Relaxed structures: F-43m GaSb(110) on I-42d CuInS2(110)

3 cells of GaSb(110) on 2 of CuInS2(110), with [1-1-2] along [1-10]; the film is strained by +4.9% and +3.9% in the plane and −2.0% along its normal. The learned potential PET-MAD placed the film on the substrate, for up to three pairs of terminations. DFT then relaxed up to 6 Å on each side of the interface, with the rest of the substrate held and the rest of the film rigid, and the same atoms of each slab alone.

The interface (24 Cu, 33 Ga, 24 In, 48 S and 33 Sb atoms), relaxed in r2SCAN+rVV10:
162
Lattice="4.4591 6.3681 0 -9.0945 6.3681 0 0 0 60.48" pbc="T T F"
S 1.046 3.769 7.745
S -1.272 10.137 7.745
S -1.075 0.843 7.869
S -3.393 7.211 7.869
Cu -0.854 2.984 8.545
In -5.427 5.997 8.477
In 1.35 5.997 8.477
Cu -3.172 9.352 8.545
Cu -4.719 3.312 9.727
Cu 2.058 3.312 9.727
S -2.435 3.916 9.814
S -4.753 10.284 9.814
In -9.027 6.399 9.894
In -2.251 6.399 9.894
S -6.765 7.344 10.034
S 0.012 7.344 10.034
S -5.639 4.064 11.719
S 1.138 4.064 11.719
In -1.183 3.179 11.829
Cu -5.688 6.367 11.829
Cu 1.089 6.367 11.829
In -3.501 9.547 11.829
S -3.504 7.072 11.954
S 3.273 7.072 11.954
S -6.908 7.072 13.665
S -0.131 7.072 13.665
Cu 0 0 13.778
In -4.547 3.184 13.778
In 2.229 3.184 13.778
Cu -2.318 6.368 13.778
S -2.231 4.072 13.891
S -4.549 10.441 13.891
S -1.072 0.888 15.609
S -3.39 7.256 15.609
Cu -1.159 3.184 15.722
In -5.706 6.368 15.722
In 1.071 6.368 15.722
Cu -3.477 9.552 15.722
S 1.028 3.888 15.835
S -1.29 10.256 15.835
S -2.36 3.888 17.553
S -4.678 10.256 17.553
In 0 0 17.665
Cu -4.547 3.184 17.665
Cu 2.23 3.184 17.665
In -2.318 6.368 17.665
S -6.778 7.256 17.778
S -0.001 7.257 17.778
S -5.619 4.072 19.496
S 1.157 4.073 19.496
In -1.159 3.184 19.609
Cu -5.706 6.368 19.609
Cu 1.071 6.368 19.609
In -3.477 9.552 19.609
S -3.519 7.072 19.722
S 3.257 7.072 19.722
S -6.908 7.072 21.44
S -0.131 7.072 21.44
Cu 0 0 21.552
In -4.547 3.184 21.552
In 2.23 3.184 21.552
Cu -2.318 6.368 21.552
S -2.231 4.072 21.665
S -4.549 10.441 21.665
S -1.072 0.888 23.383
S -3.39 7.256 23.383
Cu -1.159 3.184 23.496
In -5.706 6.368 23.496
In 1.071 6.368 23.496
Cu -3.477 9.552 23.496
S 1.028 3.888 23.609
S -1.29 10.256 23.609
S -2.424 3.91 25.242
In -2.343 6.378 25.449
Cu -6.801 9.533 25.387
S -4.606 10.172 25.381
In -4.626 12.64 25.394
Cu -0.14 9.559 25.49
S -6.8 7.248 25.562
S -0.034 7.269 25.567
In -1.003 3.086 27.08
S 1.249 4.1 27.208
S -5.6 4.163 27.318
S 3.17 7.02 27.356
Cu -5.829 6.446 27.502
Cu 0.896 6.36 27.509
S -3.584 7.065 27.523
In -3.392 9.544 27.486
Cu -2.021 6.105 28.84
Cu -0.053 0.142 29.191
S -1.908 3.877 29.173
S -0.186 7.285 29.346
In -4.36 3.401 29.372
S -6.957 7.224 29.351
S -4.664 10.505 29.44
In 1.903 3.37 29.52
Ga 2.95 6.858 31.082
Ga -1.303 6.23 31.317
Sb -4.006 5.125 31.543
Ga -6.351 6.413 31.491
Sb 0.987 4.905 31.676
Sb -4.122 11.341 31.862
Sb -1.514 7.986 33.414
Sb -1.596 1.775 33.483
Ga -3.834 3.317 33.549
Ga -3.841 9.348 33.535
Sb -6.211 8.06 33.573
Ga 0.657 3.23 33.659
Sb -3.936 11.216 35.546
Ga -6.142 6.386 35.634
Ga -1.582 6.425 35.602
Ga 2.9 6.475 35.574
Sb -3.861 4.904 35.659
Sb 0.672 4.914 35.684
Sb -1.57 1.694 37.732
Ga -3.84 3.239 37.732
Ga 0.678 3.239 37.732
Sb -6.147 8.062 37.732
Sb -1.629 8.062 37.732
Ga -3.898 9.607 37.732
Sb -3.858 4.878 39.849
Sb 0.659 4.878 39.849
Ga -6.128 6.423 39.848
Ga -1.61 6.423 39.848
Ga 2.908 6.423 39.848
Sb -3.917 11.246 39.849
Sb -1.57 1.694 41.965
Ga -3.84 3.239 41.964
Ga 0.678 3.239 41.964
Sb -6.147 8.062 41.965
Sb -1.629 8.062 41.965
Ga -3.898 9.607 41.964
Sb -3.858 4.878 44.081
Sb 0.659 4.878 44.081
Ga -6.128 6.423 44.08
Ga -1.61 6.423 44.08
Ga 2.908 6.423 44.08
Sb -3.917 11.246 44.081
Sb -1.57 1.694 46.197
Ga -3.84 3.239 46.197
Ga 0.678 3.239 46.197
Sb -6.147 8.062 46.197
Sb -1.629 8.062 46.197
Ga -3.898 9.607 46.197
Sb -3.856 4.86 48.32
Sb 0.662 4.86 48.32
Ga -6.124 6.415 48.316
Ga -1.606 6.415 48.316
Ga 2.912 6.415 48.316
Sb -3.915 11.228 48.32
Sb -1.563 1.728 50.422
Sb -6.139 8.096 50.422
Sb -1.621 8.096 50.422
Ga -3.831 3.258 50.493
Ga 0.687 3.259 50.493
Ga -3.889 9.627 50.493
Ga -6.108 5.977 51.997
Ga -1.59 5.977 51.997
Ga 2.928 5.977 51.997
Sb -3.847 4.716 52.733
Sb 0.671 4.716 52.733
Sb -3.905 11.084 52.733

The strained slab of F-43m GaSb(110) alone (33 Ga and 33 Sb atoms), relaxed in r2SCAN+rVV10:
66
Lattice="4.4591 6.3681 0 -9.0945 6.3681 0 0 0 34.56" pbc="T T F"
Sb -3.869 4.747 6.535
Sb 0.649 4.75 6.537
Sb -3.927 11.115 6.535
Ga -6.132 5.998 7.268
Ga -1.615 5.998 7.268
Ga 2.905 5.999 7.268
Sb -1.573 1.754 8.83
Ga -3.839 3.283 8.773
Ga 0.679 3.283 8.774
Sb -6.15 8.122 8.83
Sb -1.632 8.122 8.83
Ga -3.898 9.651 8.773
Sb -3.865 4.871 10.926
Sb 0.653 4.872 10.926
Ga -6.131 6.429 10.933
Ga -1.613 6.429 10.933
Ga 2.905 6.429 10.933
Sb -3.924 11.239 10.926
Sb -1.575 1.7 13.048
Ga -3.845 3.245 13.048
Ga 0.673 3.245 13.048
Sb -6.152 8.068 13.048
Sb -1.634 8.068 13.048
Ga -3.903 9.613 13.048
Sb -3.863 4.884 15.165
Sb 0.654 4.884 15.165
Ga -6.133 6.429 15.164
Ga -1.615 6.429 15.164
Ga 2.903 6.429 15.164
Sb -3.922 11.252 15.165
Sb -1.575 1.7 17.281
Ga -3.845 3.245 17.28
Ga 0.673 3.245 17.28
Sb -6.152 8.068 17.281
Sb -1.634 8.068 17.281
Ga -3.903 9.613 17.28
Sb -3.863 4.884 19.397
Sb 0.654 4.884 19.397
Ga -6.133 6.429 19.396
Ga -1.615 6.429 19.396
Ga 2.903 6.429 19.396
Sb -3.922 11.252 19.397
Sb -1.575 1.7 21.513
Ga -3.845 3.245 21.513
Ga 0.673 3.245 21.513
Sb -6.152 8.068 21.513
Sb -1.634 8.068 21.513
Ga -3.903 9.613 21.513
Sb -3.861 4.866 23.637
Sb 0.657 4.866 23.637
Ga -6.129 6.421 23.633
Ga -1.611 6.421 23.633
Ga 2.907 6.421 23.633
Sb -3.92 11.234 23.637
Sb -1.568 1.733 25.738
Sb -6.144 8.101 25.738
Sb -1.627 8.101 25.738
Ga -3.836 3.264 25.809
Ga 0.682 3.264 25.809
Ga -3.895 9.632 25.809
Ga -6.113 5.983 27.313
Ga -1.595 5.983 27.313
Ga 2.923 5.983 27.313
Sb -3.852 4.722 28.049
Sb 0.666 4.722 28.049
Sb -3.911 11.09 28.049
